Relaxed surfaces of Y5Si3N9 (Cmce)

Miller indices refer to the conventional cell with roughly a = 10.4 Å, b = 11.0 Å, c = 15.4 Å. A slab's termination, or an adsorbate's site, needn't be the most stable one. Unless it was free, the lattice is the bulk crystal's, which may come from another functional.

A (421) slab (180 N, 60 Si and 100 Y atoms), relaxed in r2SCAN with the first 138 atoms held:
340
Lattice="17.0507 0 0 -6.9664 21.9176 0 0 0 28.178" pbc="T T F"
Y 6.551 0.558 11.822
Si 11.237 5.319 11.795
Si -1.153 16.599 11.785
Y 6.511 10.174 11.995
N 4.797 4.921 12.129
Si 5.829 3.551 12.193
N 1.692 3.727 12.19
Si 14.087 3.943 12.248
N 10.686 6.909 12.197
Si 10.871 14.51 12.193
Y 7.425 16.286 12.201
Y -4.626 20.884 12.197
N -0.299 1.591 12.277
N 12.865 5.119 12.27
Y 1.777 8.889 12.307
N 4.154 9.141 12.366
Si 2.787 14.576 12.366
N 0.87 20.538 12.375
Y -1.774 10.11 12.544
Y -2.472 13.426 12.528
N 9.72 15.749 12.484
N 10.298 4.035 12.551
Y 9.606 8.902 12.569
N -4.512 14.638 12.58
Y -1.627 19.352 12.642
N 2.148 16.115 12.719
N 4.921 2.254 12.829
Y 10.318 17.95 12.786
N 7.377 3.548 12.936
N 15.525 4.526 12.948
N 7.433 7.724 12.854
N 8.314 11.063 12.931
N -0.588 12.041 12.944
N 10.294 13.06 12.884
Si 5.677 13.31 12.873
N 4.403 14.446 12.863
N -4.244 18.53 12.91
N 2.385 1.143 13.016
Si 1.111 2.279 13.006
N 13.545 2.529 12.995
N -0.645 7.865 13.025
N 4.066 18.976 12.97
N 1.867 13.335 13.051
Y 6.554 19.557 13.093
Y 1.449 18.154 13.237
N -2.326 21.392 13.16
N 11.3 0.951 13.299
Y 8.562 5.479 13.335
Y 14.233 6.687 13.31
N -3.51 11.554 13.328
Y 9.26 2.163 13.351
N 7.153 21.758 13.395
Si 4.002 1.013 13.513
N 2.635 6.448 13.513
N -1.049 16.969 13.504
Y 5.011 6.7 13.572
N 10.974 10.47 13.609
Si 9.752 11.646 13.631
N 7.088 13.999 13.602
Si 12.968 1.079 13.686
N 13.153 8.68 13.682
N 5.096 11.862 13.689
Si 0.959 12.038 13.686
Y 4.447 16.623 13.682
Y 9.448 21.22 13.678
N 1.991 10.668 13.75
Y 0.278 5.415 13.884
Si 12.602 10.271 14.084
Y 0.237 15.031 14.057
Y -3.712 16.148 14.121
Si 0.975 20.908 14.094
Y 3.215 3.846 14.294
N -5.465 20.51 14.428
N 7.39 0.581 14.496
Si 7.575 8.181 14.492
Y 4.129 9.958 14.5
Y 9.129 14.555 14.496
Si -4.433 19.14 14.492
N 8.48 19.316 14.489
Si 3.825 19.532 14.547
Y 15.532 2.56 14.606
N 6.489 17.18 14.576
N 2.602 20.708 14.569
N 0.858 2.813 14.665
Si -0.509 8.248 14.665
N -2.426 14.21 14.674
Y 11.981 3.782 14.843
Y 11.283 7.097 14.827
N 6.424 9.42 14.783
Y 6.31 2.573 14.868
N 9.243 8.31 14.879
Y 12.127 13.024 14.941
N 0.036 19.624 14.85
N -1.148 9.786 15.018
Y 7.022 11.621 15.085
N -5.341 17.843 15.127
N 4.137 1.395 15.153
N 5.018 4.734 15.23
N 13.166 5.713 15.242
N 6.998 6.732 15.183
Si 2.381 6.982 15.172
N 1.107 8.118 15.162
N 9.511 12.202 15.208
N -2.886 19.137 15.234
N 5.263 20.115 15.247
N 13.11 1.537 15.324
N -1.429 7.007 15.349
N 0.77 12.648 15.268
N 9.173 16.732 15.315
Si 7.899 17.868 15.305
N 3.282 18.118 15.294
Y 3.258 13.229 15.392
Y -1.847 11.826 15.536
N 11.428 15.063 15.459
Y 10.937 0.359 15.609
N 10.245 5.226 15.627
N 1.038 16.54 15.598
Y -1.003 17.752 15.65
Y -1.701 21.068 15.634
N 3.857 15.429 15.694
N 16.389 0.119 15.812
N 12.706 10.64 15.803
Si 10.79 16.602 15.812
Y 1.715 0.372 15.871
N 7.678 4.141 15.908
Si 6.456 5.317 15.93
N 3.792 7.67 15.901
N 9.857 2.352 15.981
N -1.305 4.339 16.049
N 1.8 5.533 15.988
Si 14.714 5.71 15.985
Y 1.151 10.294 15.981
Y 6.152 14.892 15.977
Si 2.705 16.668 15.985
Y 7.066 21.004 16.183
Si 9.306 3.942 16.383
Y 13.992 8.702 16.356
Si -2.321 14.579 16.393
N 1.06 5.31 7.831
Si -0.628 5.452 7.94
Si 3.716 16.761 7.888
Y 10.792 4.003 8.042
N -1.148 7.003 7.962
N 2.344 17.635 8.075
Y 12.21 0.99 8.156
N 13.028 3.02 8.237
N 5.253 17.475 8.163
N 0.907 9.679 8.274
N 3.812 15.141 8.274
Y 7.029 18.883 8.311
N 5.716 20.635 8.251
N 8.937 4.966 8.438
Si 1.958 4.203 8.699
N 15.497 4.32 8.654
N 3.762 12.349 8.686
Y 3.66 19.439 8.73
N 10.196 1.999 8.76
Y 2.928 10.268 8.816
Y 0.983 7.557 8.9
Y -2.404 8.48 8.948
Si 14.594 2.903 8.964
N 9.242 18.644 9.03
N 12.58 7.506 9.094
Si 3.276 13.835 9.121
N 15.544 1.495 9.195
Y 5.926 11.801 9.233
N 1.36 2.819 9.409
N 3.421 4.589 9.402
Y -5.693 19.247 9.397
N 2.353 21.149 9.383
Y 13.507 5.557 9.645
Y 9.677 6.605 9.589
Si 9.404 0.849 9.657
Si 0.317 10.294 9.735
N 8.116 11.419 9.693
N -0.841 11.599 9.663
Y 5.62 15.726 9.727
Y 0.474 0.903 9.828
Y 5.541 5.246 9.907
N 2.936 0.192 10.041
N 4.928 10.071 10.034
Si -2.472 11.643 9.954
Si 5.982 20.912 9.97
N 11.221 4.837 10.116
Si 9.043 10.109 10.063
Y 9.638 16.235 10.052
Si -2.802 20.971 10.052
N 2.881 7.99 10.191
N 7.656 15.212 10.248
Y 0.686 19.742 10.221
N -1.167 21.068 10.227
Y 8.367 3.692 10.344
N -3.283 13.045 10.292
Y -4.138 15.129 10.349
Y 1.61 16.562 10.311
N 12.487 0.6 10.364
N 7.578 20.543 10.412
N 6.086 3.102 10.504
N 8.297 8.638 10.484
N 13.765 10.275 10.462
N 10.815 14.239 10.454
N -5.355 17.379 10.521
N -3.512 19.496 10.531
N -0.316 8.948 10.619
N 10.612 10.078 10.632
N 2.531 14.228 10.59
Si 8.845 19.44 10.582
Y 3.413 2.548 10.683
N 14.245 3.334 10.664
N 5.655 7.414 10.712
Si 4.398 8.565 10.735
N 1.677 10.94 10.676
N 2.686 18.443 10.738
N 4.938 19.854 10.75
Y -0.341 3.971 10.855
N 7.915 5.823 10.958
N 0.376 6.212 10.979
N 14.619 7.211 10.987
Y 12.378 8.462 10.997
Y 0.424 13.057 10.993
Y 11.761 2.615 11.083
N -0.117 17.835 11.13
N 8.986 1.35 11.217
Si 7.286 7.381 11.179
Y 8.3 13.129 11.228
N 10.346 20.224 11.18
Y 14.665 1.013 11.287
Si -0.771 7.438 11.333
Y 11.904 11.867 11.251
N 5.924 12.665 11.256
N -2.77 16.778 11.263
Si -3.922 17.986 11.286
Y 2.612 5.748 11.364
Si 4.271 18.417 11.369
N 5.312 17.07 11.462
N -0.625 14.951 11.608
N 8.427 18.162 11.641
Y 3.548 11.659 11.722
Y 3.339 21.166 11.925
Y 10.238 10.012 16.253
N 5.15 13.017 16.537
Y 10.029 19.519 16.456
N -2.849 16.227 16.57
N 8.264 14.108 16.716
Si 4.264 1.823 16.845
Y 0.88 3.513 16.814
Si 9.306 12.761 16.809
Y 5.878 8.248 16.891
Si 0.448 13.192 16.892
N -0.704 14.4 16.915
N 7.653 18.513 16.922
Y 1.672 19.311 16.927
Si 13.257 1.88 16.999
N 11.557 7.91 16.961
N 3.23 10.955 16.998
N -3.358 13.343 17.048
Y 5.277 18.049 16.95
Y 8.782 6.646 17.095
Y 8.165 0.798 17.181
N 5.924 2.049 17.191
N 3.117 3.049 17.199
N 12.628 3.437 17.22
Y -3.898 18.121 17.185
Y 3.833 5.29 17.323
Si 16.145 0.696 17.443
N 8.639 11.325 17.428
N 10.891 12.735 17.44
N 14.888 1.846 17.466
N 6.298 5.927 17.514
Y 0.08 6.712 17.495
N -5.151 20.238 17.502
N 2.964 21.1 17.546
N 3.809 0.313 17.559
N 0.038 11.682 17.647
Si 4.731 11.738 17.596
N 11.046 16.951 17.588
N 12.246 0.623 17.694
N 14.457 6.159 17.674
N 1.881 13.799 17.657
N 2.762 16.939 17.724
N -0.189 20.904 17.716
Y 12.176 5.569 17.834
N 8.056 8.661 17.814
N 5.999 10.635 17.766
Y 0.664 16.049 17.829
Y 11.967 14.616 17.867
N 5.921 15.967 17.93
N -0.191 18.133 17.886
N 0.611 1.271 17.987
N -2.307 10.11 17.951
Y 12.89 11.436 17.957
N 9.322 4.424 18.062
N 0.556 9.069 18.137
Si -0.672 10.207 18.126
Y 3.938 14.943 18.126
Si 4.533 21.07 18.115
N 8.648 21.107 18.144
Si 7.594 10.266 18.208
Si -1.002 19.535 18.224
Y 15.002 4.015 18.271
Y 3.018 8.358 18.35
Si -3.791 20.884 18.443
Y 7.036 3.704 18.533
Si 11.139 8.411 18.521
Y 7.956 15.453 18.451
N -2.633 19.579 18.515
N 5.46 19.759 18.485
Y 10.866 2.655 18.589
N 0.072 4.672 18.776
N 2.132 6.441 18.769
N 11.223 10.029 18.795
Y 2.219 11.931 18.781
Y 7.651 19.377 18.945
N 4.999 7.766 18.983
N 7.963 1.754 19.084
N 4.334 12.534 19.148
Si 10.301 17.343 19.057
Y 5.896 0.78 19.23
Si 5.949 6.357 19.215
Y 2.509 1.703 19.278
N 10.347 7.262 19.418
Y 9.916 11.74 19.448
Y -6.402 20.91 19.362
N 5.046 4.94 19.524
Si 1.534 5.058 19.479
N 9.815 18.829 19.492
N 11.606 4.294 19.74
N 7.515 6.24 19.941
N 7.86 10.543 19.927
Y 6.547 12.295 19.867
N 9.765 16.037 19.904
N -4.381 21.499 19.904
Y 8.333 8.27 20.022
N 8.323 13.703 20.015
Y 9.751 5.257 20.136
N 11.232 13.543 20.103
N 4.64 2.258 20.216
Si 4.12 3.809 20.238
N 2.433 3.951 20.347
Si 9.86 14.417 20.29
